Relaxed structures: Pnma GeS(100) on P42/mnm TiO2(101)

3 cells of GeS(100) on 2 of TiO2(101), with [001] along [010]; the film is strained by +4.0% and +1.0% in the plane and −1.2% along its normal. The learned potential PET-MAD placed the film on the substrate, for up to three pairs of terminations. DFT then relaxed up to 6 Å on each side of the interface, with the rest of the substrate held and the rest of the film rigid, and the same atoms of each slab alone.

The strained slab of Pnma GeS(100) alone (30 Ge and 30 S atoms), relaxed in r2SCAN+rVV10:
60
Lattice="4.5875 0 0 0 10.9163 0 0 0 38.4" pbc="T T F"
Ge 2.481 0.897 7.437
Ge 2.478 4.535 7.438
Ge 2.48 8.175 7.44
S 4.072 2.718 7.734
S 4.069 6.354 7.735
S 4.071 9.994 7.734
S 1.795 0.894 9.745
S 1.795 4.533 9.747
S 1.795 8.171 9.748
Ge 0.201 2.713 10.052
Ge 0.2 6.352 10.051
Ge 0.201 9.991 10.051
Ge 3.61 0.892 12.682
Ge 3.61 4.531 12.682
Ge 3.61 8.17 12.682
S 2.014 2.715 12.994
S 2.014 6.354 12.994
S 2.014 9.992 12.994
S 4.305 0.878 15.014
S 4.305 4.517 15.014
S 4.305 8.156 15.014
Ge 1.313 2.696 15.326
Ge 1.313 6.335 15.326
Ge 1.313 9.973 15.326
Ge 2.549 0.917 17.888
Ge 2.549 4.556 17.888
Ge 2.549 8.195 17.888
S 4.14 2.734 18.196
S 4.14 6.373 18.196
S 4.14 10.012 18.196
S 1.846 0.919 20.216
S 1.846 4.557 20.216
S 1.846 8.196 20.216
Ge 0.254 2.74 20.525
Ge 0.254 6.378 20.525
Ge 0.254 10.017 20.525
Ge 3.61 0.892 23.077
Ge 3.61 4.531 23.077
Ge 3.61 8.17 23.077
S 2.014 2.715 23.389
S 2.014 6.354 23.389
S 2.014 9.992 23.389
S 4.305 0.878 25.409
S 4.305 4.517 25.409
S 4.305 8.156 25.409
Ge 1.313 2.696 25.72
Ge 1.313 6.335 25.72
Ge 1.313 9.973 25.72
Ge 2.471 0.885 28.364
Ge 2.471 4.524 28.364
Ge 2.471 8.162 28.364
S 4.062 2.703 28.681
S 4.062 6.341 28.681
S 4.062 9.98 28.681
S 1.751 0.883 30.668
S 1.751 4.522 30.668
S 1.751 8.161 30.668
Ge 0.159 2.701 30.99
Ge 0.159 6.34 30.99
Ge 0.159 9.978 30.99
